Relaxed crystal structures

Si29Te (I-4), relaxed in r2SCAN:
{"group": "I-4", "cell": {"a": 8.662, "c": 16.419}, "sites": [["Te", "2a", 0, 0, 0], ["Si", "8g", 0.2268, 0.1121, 0.0937], ["Si", "8g", 0.4063, 0.2012, -0.0012], ["Si", "8g", 0.6017, 0.3016, 0.0831], ["Si", "4f", 0, 0.5, 0.0838], ["Si", "8g", 0.3025, 0.8952, 0.1683], ["Si", "8g", 0.1007, 0.3035, 0.1683], ["Si", "4e", 0, 0, 0.3338], ["Si", "2d", 0, 0.5, 0.75], ["Si", "8g", 0.3012, 0.4019, 0.2503]]}

Si29S (I-4), relaxed in r2SCAN:
{"group": "I-4", "cell": {"a": 8.605, "c": 16.316}, "sites": [["S", "2a", 0, 0, 0], ["Si", "8g", 0.2088, 0.1042, 0.087], ["Si", "8g", 0.3999, 0.2002, -0.0009], ["Si", "8g", 0.5987, 0.2998, 0.0834], ["Si", "4f", 0, 0.5, 0.0834], ["Si", "8g", 0.3002, 0.8983, 0.1668], ["Si", "8g", 0.098, 0.3003, 0.1667], ["Si", "4e", 0, 0, 0.3334], ["Si", "2d", 0, 0.5, 0.75], ["Si", "8g", 0.2996, 0.399, 0.2494]]}

SnSi23 (P3m1), relaxed in r2SCAN:
{"group": "P3m1", "cell": {"a": 7.764, "c": 9.507}, "sites": [["Sn", "1a", 0, 0, 0.0009], ["Si", "3d", 0.4999, 0.5001, -0.0007], ["Si", "1a", 0, 0, 0.2687], ["Si", "3d", 0.5, 0.5, 0.249], ["Si", "1b", "1/3", "2/3", 0.3287], ["Si", "3d", 0.8315, 0.1685, 0.3371], ["Si", "1b", "1/3", "2/3", 0.5755], ["Si", "3d", 0.8319, 0.1681, 0.5857], ["Si", "1c", "2/3", "1/3", 0.6705], ["Si", "3d", 0.1685, 0.8315, 0.6625], ["Si", "1c", "2/3", "1/3", 0.9177], ["Si", "3d", 0.1758, 0.8242, 0.9101]]}

PbSi23 (P3m1), relaxed in r2SCAN:
{"group": "P3m1", "cell": {"a": 7.778, "c": 9.525}, "sites": [["Pb", "1a", 0, 0, 0.0012], ["Si", "3d", 0.4999, 0.5001, -0.0008], ["Si", "1a", 0, 0, 0.2734], ["Si", "3d", 0.5, 0.5, 0.2488], ["Si", "1b", "1/3", "2/3", 0.3277], ["Si", "3d", 0.8311, 0.1689, 0.3379], ["Si", "1b", "1/3", "2/3", 0.5738], ["Si", "3d", 0.8316, 0.1684, 0.5863], ["Si", "1c", "2/3", "1/3", 0.6714], ["Si", "3d", 0.1689, 0.8311, 0.6617], ["Si", "1c", "2/3", "1/3", 0.9178], ["Si", "3d", 0.1782, 0.8218, 0.9085]]}

PbSi31 (I-43m), relaxed in r2SCAN:
{"group": "I-43m", "cell": {"a": 10.97}, "sites": [["Pb", "2a", 0, 0, 0], ["Si", "8c", 0.1362, 0.1362, 0.1362], ["Si", "24g", 0.253, 0.253, 0.0005], ["Si", "6b", 0, 0.5, 0.5], ["Si", "24g", 0.3767, 0.3767, 0.125]]}

Si31C (I-43m), relaxed in r2SCAN:
{"group": "I-43m", "cell": {"a": 10.747}, "sites": [["C", "2a", 0, 0, 0], ["Si", "8c", 0.1072, 0.1072, 0.1072], ["Si", "24g", 0.2442, 0.2442, -0.0006], ["Si", "6b", 0, 0.5, 0.5], ["Si", "24g", 0.372, 0.372, 0.1249]]}
